Relaxed structures from a DFT study of these cases:
- Ni in place of one Si atom in the top plane of the Si-terminated MnP-type RhSi(011) surface; axes b < a < c
- Ni in place of one Si atom 1.4 Å below the Si-terminated MnP-type RhSi(011) surface; axes b < a < c
- Ni in place of one Si atom 2.6 Å below the Si-terminated MnP-type RhSi(011) surface; axes b < a < c
- Ni in place of one Si atom 4.2 Å below the Si-terminated MnP-type RhSi(011) surface; axes b < a < c

They can include metastable forms, forms that only their symmetry keeps from distorting, and reference structures, such as a clean host or a free molecule. Many lattices were held, and may come from another functional. Learned potentials proposed many of the starting structures, and made any amorphous part.

A slab (1 Ni, 32 Rh and 31 Si atoms), relaxed in rev-vdW-DF2 with the first 20 atoms held:
64
Lattice="9.0261 0 0 -2.1576 8.7645 0 0 0 23.6" pbc="T T F"
Si 0.008 1.305 5.5
Si 6.682 4.062 5.5
Si 3.442 5.688 5.5
Si 1.09 8.444 5.5
Rh -0.078 3.615 6.226
Rh 4.418 3.594 6.226
Rh -1.174 7.976 6.226
Rh 3.356 7.998 6.226
Rh 2.271 1.739 6.491
Rh 6.801 1.761 6.491
Rh 1.209 6.143 6.491
Rh 5.705 6.121 6.491
Si 4.537 1.292 7.217
Si 2.185 4.05 7.217
Si -1.054 5.675 7.217
Si 5.619 8.432 7.217
Si 1.077 0.468 8.293
Si 7.751 3.225 8.293
Si 4.511 4.85 8.293
Si 2.159 7.607 8.293
Rh -0.098 7.117 9.045
Rh 4.461 7.152 9.043
Rh 5.502 2.735 9.053
Rh 1.018 2.768 9.06
Rh 3.344 0.876 9.269
Rh 7.899 0.924 9.281
Rh 2.307 5.307 9.277
Rh 6.786 5.26 9.298
Si 5.639 0.449 9.977
Si 3.261 3.184 9.996
Si 0.043 4.826 10
Si 6.7 7.581 10.019
Si -0.204 2.378 11.113
Si 5.585 4.026 11.099
Si 3.236 6.774 11.088
Si -0.018 8.393 11.101
Rh 2.059 1.943 11.834
Rh 6.544 1.921 11.817
Rh 0.959 6.295 11.794
Rh 5.493 6.337 11.839
Rh 4.409 0.052 11.975
Rh 7.84 4.433 12.031
Rh 3.349 4.493 12.014
Rh 8.956 0.095 12.052
Si 4.313 2.362 12.741
Si 1.114 3.998 12.796
Si -1.254 6.75 12.788
Si 4.508 8.401 12.797
Si 1.234 7.48 13.921
Si 6.716 3.157 13.956
Si 4.347 5.818 13.952
Si 0.968 1.521 14.068
Rh 3.311 1.017 14.453
Rh 2.069 5.318 14.545
Rh 7.665 0.982 14.556
Rh 6.697 5.491 14.557
Rh 4.481 3.542 14.736
Rh -0.122 3.584 14.717
Rh -1.032 7.958 14.797
Rh 3.432 7.908 14.852
Si 5.708 7.491 15.318
Si 5.441 1.475 15.404
Si -0.085 5.852 15.414
Ni 2.125 2.941 15.569

A slab (1 Ni, 32 Rh and 31 Si atoms), relaxed in rev-vdW-DF2 with the first 20 atoms held:
64
Lattice="9.0261 0 0 -2.1576 8.7645 0 0 0 23.6" pbc="T T F"
Si 0.008 1.305 5.5
Si 6.682 4.062 5.5
Si 3.442 5.688 5.5
Si 1.09 8.444 5.5
Rh -0.078 3.615 6.226
Rh 4.418 3.594 6.226
Rh -1.174 7.976 6.226
Rh 3.356 7.998 6.226
Rh 2.271 1.739 6.491
Rh 6.801 1.761 6.491
Rh 1.209 6.143 6.491
Rh 5.705 6.121 6.491
Si 4.537 1.292 7.217
Si 2.185 4.05 7.217
Si -1.054 5.675 7.217
Si 5.619 8.432 7.217
Si 1.077 0.468 8.293
Si 7.751 3.225 8.293
Si 4.511 4.85 8.293
Si 2.159 7.607 8.293
Rh 1.015 2.771 9.046
Rh -0.099 7.122 9.045
Rh 5.502 2.733 9.055
Rh 4.458 7.154 9.056
Rh 3.347 0.876 9.26
Rh 7.897 0.921 9.28
Rh 2.313 5.308 9.273
Rh 6.78 5.258 9.283
Si 5.632 0.444 9.998
Si 3.274 3.186 9.988
Si 0.048 4.836 9.975
Si 6.7 7.573 10.027
Si -0.188 2.365 11.111
Si 5.581 3.994 11.117
Si 3.263 6.764 11.115
Si 0 8.404 11.104
Rh 2.086 1.955 11.748
Rh 6.575 1.894 11.835
Rh 0.97 6.305 11.787
Rh 5.517 6.308 11.866
Rh 4.423 0.056 12.025
Rh 7.833 4.443 11.982
Rh 3.354 4.482 12.01
Rh 8.975 0.087 12.063
Si 1.038 4.073 12.78
Si -1.23 6.745 12.811
Si 4.376 2.328 12.87
Si 4.53 8.352 12.853
Si 6.92 3.038 13.946
Si 1.328 7.432 13.937
Si 4.447 5.618 14.005
Si 1.078 1.323 14.076
Ni 2.503 3.014 14.136
Rh 7.805 0.851 14.622
Rh 2.124 5.365 14.616
Rh 6.847 5.373 14.586
Rh 3.503 0.859 14.696
Rh 0.033 3.475 14.819
Rh 4.826 3.357 14.95
Rh -0.928 7.848 14.874
Rh 3.577 7.754 14.939
Si 5.824 7.336 15.326
Si 0.008 5.747 15.497
Si 5.656 1.273 15.551

A slab (1 Ni, 32 Rh and 31 Si atoms), relaxed in rev-vdW-DF2 with the first 20 atoms held:
64
Lattice="9.0261 0 0 -2.1576 8.7645 0 0 0 23.6" pbc="T T F"
Si 0.008 1.305 5.5
Si 6.682 4.062 5.5
Si 3.442 5.688 5.5
Si 1.09 8.444 5.5
Rh -0.078 3.615 6.226
Rh 4.418 3.594 6.226
Rh -1.174 7.976 6.226
Rh 3.356 7.998 6.226
Rh 2.271 1.739 6.491
Rh 6.801 1.761 6.491
Rh 1.209 6.143 6.491
Rh 5.705 6.121 6.491
Si 4.537 1.292 7.217
Si 2.185 4.05 7.217
Si -1.054 5.675 7.217
Si 5.619 8.432 7.217
Si 1.077 0.468 8.293
Si 7.751 3.225 8.293
Si 4.511 4.85 8.293
Si 2.159 7.607 8.293
Rh 1.006 2.781 9.042
Rh -0.095 7.111 9.048
Rh 5.503 2.733 9.06
Rh 4.45 7.151 9.06
Rh 3.351 0.872 9.252
Rh 7.893 0.923 9.275
Rh 2.303 5.311 9.274
Rh 6.784 5.25 9.289
Si 5.628 0.449 10.008
Si 3.282 3.201 9.978
Si 0.041 4.83 10.011
Si 6.696 7.558 9.984
Si -0.211 2.385 11.123
Si 5.589 4.008 11.121
Si 3.235 6.758 11.115
Si 0.002 8.384 11.101
Rh 2.103 1.963 11.676
Rh 6.547 1.911 11.843
Rh 0.961 6.29 11.827
Rh 5.504 6.329 11.834
Rh 8.946 0.11 11.946
Rh 4.401 0.049 12.035
Rh 7.853 4.436 12.049
Rh 3.364 4.469 12.028
Si 4.274 2.335 12.814
Si 1.104 3.945 12.806
Si -1.266 6.801 12.806
Si 4.543 8.386 12.81
Ni 1.005 1.498 13.867
Si 6.754 3.14 13.956
Si 4.378 5.782 13.973
Si 1.241 7.468 13.951
Rh 6.71 5.465 14.549
Rh 3.375 0.985 14.64
Rh 7.675 0.952 14.59
Rh 2.112 5.282 14.568
Rh 4.521 3.524 14.834
Rh -0.091 3.561 14.818
Rh 3.453 7.856 14.836
Rh -0.978 7.918 14.874
Si 2.188 2.958 15.19
Si 5.734 7.464 15.333
Si 5.525 1.425 15.383
Si -0.07 5.819 15.382

A slab (1 Ni, 32 Rh and 31 Si atoms), relaxed in rev-vdW-DF2 with the first 20 atoms held:
64
Lattice="9.0261 0 0 -2.1576 8.7645 0 0 0 23.6" pbc="T T F"
Si 0.008 1.305 5.5
Si 6.682 4.062 5.5
Si 3.442 5.688 5.5
Si 1.09 8.444 5.5
Rh -0.078 3.615 6.226
Rh 4.418 3.594 6.226
Rh -1.174 7.976 6.226
Rh 3.356 7.998 6.226
Rh 2.271 1.739 6.491
Rh 6.801 1.761 6.491
Rh 1.209 6.143 6.491
Rh 5.705 6.121 6.491
Si 4.537 1.292 7.217
Si 2.185 4.05 7.217
Si -1.054 5.675 7.217
Si 5.619 8.432 7.217
Si 1.077 0.468 8.293
Si 7.751 3.225 8.293
Si 4.511 4.85 8.293
Si 2.159 7.607 8.293
Rh 1.033 2.776 9.042
Rh 5.494 2.74 9.082
Rh -0.089 7.116 9.06
Rh 4.452 7.151 9.062
Rh 7.904 0.926 9.239
Rh 3.344 0.886 9.294
Rh 6.775 5.245 9.285
Rh 2.306 5.307 9.275
Si 5.633 0.451 9.982
Si 0.038 4.833 9.972
Si 6.697 7.567 9.985
Si 3.281 3.187 10.053
Si -0.177 2.385 11.061
Si 3.185 6.779 11.089
Si -0.012 8.437 11.095
Si 5.524 3.962 11.202
Rh 6.654 1.859 11.695
Rh 2.032 2.003 11.814
Rh 0.909 6.32 11.802
Rh 5.466 6.34 11.801
Rh 4.397 0.053 12.006
Rh 8.957 0.084 12.006
Rh 7.82 4.449 11.984
Rh 3.287 4.556 12.024
Si -1.308 6.757 12.747
Si 4.515 8.401 12.711
Si 1.053 4.034 12.761
Ni 4.515 2.482 12.858
Si 6.599 3.229 13.835
Si 0.826 1.508 13.916
Si 4.251 5.838 13.938
Si 1.079 7.601 13.923
Rh 7.584 1.023 14.45
Rh 3.12 1.153 14.509
Rh 1.967 5.415 14.514
Rh 6.601 5.521 14.5
Rh -0.166 3.596 14.726
Rh 3.311 7.981 14.704
Rh -1.177 8.014 14.757
Rh 4.337 3.714 14.995
Si 5.347 1.562 15.096
Si 2.108 3.149 15.333
Si -0.22 5.91 15.32
Si 5.576 7.541 15.278

A slab (1 Ni, 32 Rh and 31 Si atoms), relaxed in rev-vdW-DF2 with the first 20 atoms held:
64
Lattice="9.0261 0 0 -2.1576 8.7645 0 0 0 23.6" pbc="T T F"
Si 0.008 1.305 5.5
Si 6.682 4.062 5.5
Si 3.442 5.688 5.5
Si 1.09 8.444 5.5
Rh -0.078 3.615 6.226
Rh 4.418 3.594 6.226
Rh -1.174 7.976 6.226
Rh 3.356 7.998 6.226
Rh 2.271 1.739 6.491
Rh 6.801 1.761 6.491
Rh 1.209 6.143 6.491
Rh 5.705 6.121 6.491
Si 4.537 1.292 7.217
Si 2.185 4.05 7.217
Si -1.054 5.675 7.217
Si 5.619 8.432 7.217
Si 1.077 0.468 8.293
Si 7.751 3.225 8.293
Si 4.511 4.85 8.293
Si 2.159 7.607 8.293
Rh 5.497 2.698 8.954
Rh -0.11 7.121 9.041
Rh 1.029 2.783 9.066
Rh 4.447 7.151 9.067
Rh 6.752 5.239 9.205
Rh 3.321 0.893 9.273
Rh 7.902 0.921 9.27
Rh 2.304 5.3 9.292
Si 5.625 0.475 9.967
Si 0.004 4.842 9.974
Si 6.671 7.532 10
Si 3.339 3.222 10.068
Si -0.262 2.427 11.062
Ni 5.352 4.001 11.095
Si 3.134 6.81 11.08
Si -0.079 8.478 11.07
Rh 0.84 6.373 11.747
Rh 6.55 1.883 11.758
Rh 1.985 2.024 11.808
Rh 5.382 6.429 11.836
Rh 4.331 0.103 11.962
Rh 8.899 0.143 11.989
Rh 7.779 4.449 11.985
Rh 3.132 4.617 12.095
Si 4.305 2.468 12.58
Si -1.357 6.781 12.722
Si 0.96 4.097 12.819
Si 4.446 8.45 12.756
Si 6.705 3.202 13.842
Si 0.828 1.494 13.927
Si 4.229 5.896 13.933
Si 1.091 7.556 13.905
Rh 3.182 1.142 14.414
Rh 7.594 1.009 14.532
Rh 6.596 5.512 14.474
Rh 4.424 3.626 14.624
Rh 1.986 5.395 14.654
Rh -1.178 7.999 14.738
Rh -0.129 3.574 14.82
Rh 3.3 7.98 14.774
Si 5.391 1.545 15.227
Si 2.179 3.111 15.293
Si -0.22 5.906 15.318
Si 5.585 7.524 15.3
